Relaxed crystal structures

Zr2Co3Ga (R-3m), relaxed in r2SCAN:
{"group": "R-3m", "cell": {"a": 4.927, "c": 12.626}, "sites": [["Zr", "6c", 0, 0, 0.3839], ["Co", "9d", 0.5, 0, 0.5], ["Ga", "3a", 0, 0, 0]]}

Nb2MnCo2Ga (R-3m), relaxed in r2SCAN:
{"group": "R-3m", "cell": {"a": 4.872, "c": 36.719}, "sites": [["Nb", "6c", 0, 0, 0.0416], ["Nb", "6c", 0, 0, 0.2625], ["Nb", "6c", 0, 0, 0.1819], ["Mn", "9e", 0.5, 0, 0], ["Co", "18h", 0.1601, 0.8399, 0.1117], ["Ga", "6c", 0, 0, 0.3907], ["Ga", "3b", 0, 0, 0.5]]}

Sc10Mn3Co8Ga3 (R-3m), relaxed in r2SCAN:
{"group": "R-3m", "cell": {"a": 4.572, "c": 61.669}, "sites": [["Sc", "6c", 0, 0, 0.0243], ["Sc", "6c", 0, 0, 0.7206], ["Sc", "6c", 0, 0, 0.4167], ["Sc", "6c", 0, 0, 0.1113], ["Sc", "6c", 0, 0, 0.8069], ["Mn", "9e", 0.5, 0, 0], ["Co", "6c", 0, 0, 0.0673], ["Co", "6c", 0, 0, 0.7632], ["Co", "6c", 0, 0, 0.4601], ["Co", "6c", 0, 0, 0.1526], ["Ga", "6c", 0, 0, 0.3705], ["Ga", "3b", 0, 0, 0.5]]}

Sm2Co9Ga8 (R-3m), relaxed in r2SCAN:
{"group": "R-3m", "cell": {"a": 8.669, "c": 12.505}, "sites": [["Sm", "6c", 0, 0, 0.3527], ["Co", "9d", 0.5, 0, 0.5], ["Ga", "18f", 0.3088, 0, 0], ["Co", "18h", 0.1662, 0.8338, 0.4945], ["Ga", "6c", 0, 0, 0.112]]}

Mn3Co6Ga2Ge6 (R-3m), relaxed in r2SCAN:
{"group": "R-3m", "cell": {"a": 4.998, "c": 64.978}, "sites": [["Mn", "18h", 0.503, 0.497, 0.1504], ["Co", "18h", 0.5003, 0.4997, 0.0293], ["Co", "18h", 0.4998, 0.5002, 0.0877], ["Ga", "6c", 0, 0, 0.1466], ["Ga", "6c", 0, 0, 0.4513], ["Ge", "6c", 0, 0, 0.3334], ["Ge", "6c", 0, 0, 0.0291], ["Ge", "6c", 0, 0, 0.392], ["Ge", "6c", 0, 0, 0.7255], ["Ge", "6c", 0, 0, 0.0885], ["Ge", "6c", 0, 0, 0.7838]]}

Mn6Co13Ga4Al9 (R-3m), relaxed in r2SCAN:
{"group": "R-3m", "cell": {"a": 4.063, "c": 81.474}, "sites": [["Mn", "6c", 0, 0, 0.0611], ["Mn", "6c", 0, 0, 0.7521], ["Mn", "6c", 0, 0, 0.0955], ["Co", "6c", 0, 0, 0.6767], ["Co", "6c", 0, 0, 0.03], ["Co", "6c", 0, 0, 0.3825], ["Co", "6c", 0, 0, 0.4397], ["Co", "6c", 0, 0, 0.1267], ["Co", "6c", 0, 0, 0.8136], ["Co", "3b", 0, 0, 0.5], ["Ga", "6c", 0, 0, 0.7079], ["Ga", "6c", 0, 0, 0.7835], ["Al", "3a", 0, 0, 0], ["Al", "6c", 0, 0, 0.3528], ["Al", "6c", 0, 0, 0.4105], ["Al", "6c", 0, 0, 0.4702], ["Al", "6c", 0, 0, 0.1567]]}

Mn6Co11Ga15 (R-3m), relaxed in r2SCAN:
{"group": "R-3m", "cell": {"a": 4.087, "c": 84.302}, "sites": [["Mn", "6c", 0, 0, 0.0626], ["Mn", "6c", 0, 0, 0.4105], ["Mn", "6c", 0, 0, 0.0967], ["Co", "3a", 0, 0, 0], ["Co", "6c", 0, 0, 0.3525], ["Co", "6c", 0, 0, 0.7064], ["Co", "6c", 0, 0, 0.7829], ["Co", "6c", 0, 0, 0.4713], ["Co", "6c", 0, 0, 0.1572], ["Ga", "6c", 0, 0, 0.6766], ["Ga", "6c", 0, 0, 0.0293], ["Ga", "6c", 0, 0, 0.381], ["Ga", "6c", 0, 0, 0.7514], ["Ga", "6c", 0, 0, 0.4425], ["Ga", "6c", 0, 0, 0.1282], ["Ga", "6c", 0, 0, 0.8135], ["Ga", "3b", 0, 0, 0.5]]}

Mn4Co15Ga4Al14 (R-3m), relaxed in r2SCAN:
{"group": "R-3m", "cell": {"a": 4.056, "c": 92.646}, "sites": [["Mn", "6c", 0, 0, 0.3392], ["Mn", "6c", 0, 0, 0.6908], ["Co", "6c", 0, 0, 0.0423], ["Co", "6c", 0, 0, 0.3945], ["Co", "6c", 0, 0, 0.7457], ["Co", "6c", 0, 0, 0.0965], ["Co", "6c", 0, 0, 0.4473], ["Co", "6c", 0, 0, 0.7981], ["Co", "6c", 0, 0, 0.1488], ["Co", "3b", 0, 0, 0.5], ["Ga", "6c", 0, 0, 0.4208], ["Ga", "6c", 0, 0, 0.4737], ["Al", "6c", 0, 0, 0.0152], ["Al", "6c", 0, 0, 0.3687], ["Al", "6c", 0, 0, 0.7193], ["Al", "6c", 0, 0, 0.0696], ["Al", "6c", 0, 0, 0.7719], ["Al", "6c", 0, 0, 0.1225], ["Al", "6c", 0, 0, 0.8247]]}

Ti2MnCo2Ga (R-3m), relaxed in r2SCAN:
{"group": "R-3m", "cell": {"a": 4.822, "c": 36.13}, "sites": [["Ti", "6c", 0, 0, 0.0407], ["Ti", "6c", 0, 0, 0.2623], ["Ti", "6c", 0, 0, 0.1819], ["Mn", "9e", 0.5, 0, 0], ["Co", "18h", 0.1601, 0.8399, 0.1119], ["Ga", "6c", 0, 0, 0.3905], ["Ga", "3b", 0, 0, 0.5]]}

La2Co3Ga (R-3m), relaxed in r2SCAN:
{"group": "R-3m", "cell": {"a": 5.284, "c": 13.664}, "sites": [["La", "6c", 0, 0, 0.3845], ["Co", "9d", 0.5, 0, 0.5], ["Ga", "3a", 0, 0, 0]]}

Mo2MnCo2Ga (R-3m), relaxed in r2SCAN:
{"group": "R-3m", "cell": {"a": 4.76, "c": 35.972}, "sites": [["Mo", "6c", 0, 0, 0.0414], ["Mo", "6c", 0, 0, 0.2628], ["Mo", "6c", 0, 0, 0.1816], ["Mn", "9e", 0.5, 0, 0], ["Co", "18h", 0.1604, 0.8396, 0.1119], ["Ga", "6c", 0, 0, 0.3908], ["Ga", "3b", 0, 0, 0.5]]}

MnCo4GaAl4 (R-3m), relaxed in r2SCAN:
{"group": "R-3m", "cell": {"a": 4.066, "c": 25.046}, "sites": [["Mn", "3a", 0, 0, 0], ["Co", "6c", 0, 0, 0.3961], ["Co", "6c", 0, 0, 0.7999], ["Ga", "3b", 0, 0, 0.5], ["Al", "6c", 0, 0, 0.7046], ["Al", "6c", 0, 0, 0.1028]]}

Zr2MnCo2Ga (R-3m), relaxed in r2SCAN:
{"group": "R-3m", "cell": {"a": 5.036, "c": 37.469}, "sites": [["Zr", "6c", 0, 0, 0.0414], ["Zr", "6c", 0, 0, 0.2609], ["Zr", "6c", 0, 0, 0.1813], ["Mn", "9e", 0.5, 0, 0], ["Co", "18h", 0.159, 0.841, 0.1124], ["Ga", "6c", 0, 0, 0.391], ["Ga", "3b", 0, 0, 0.5]]}
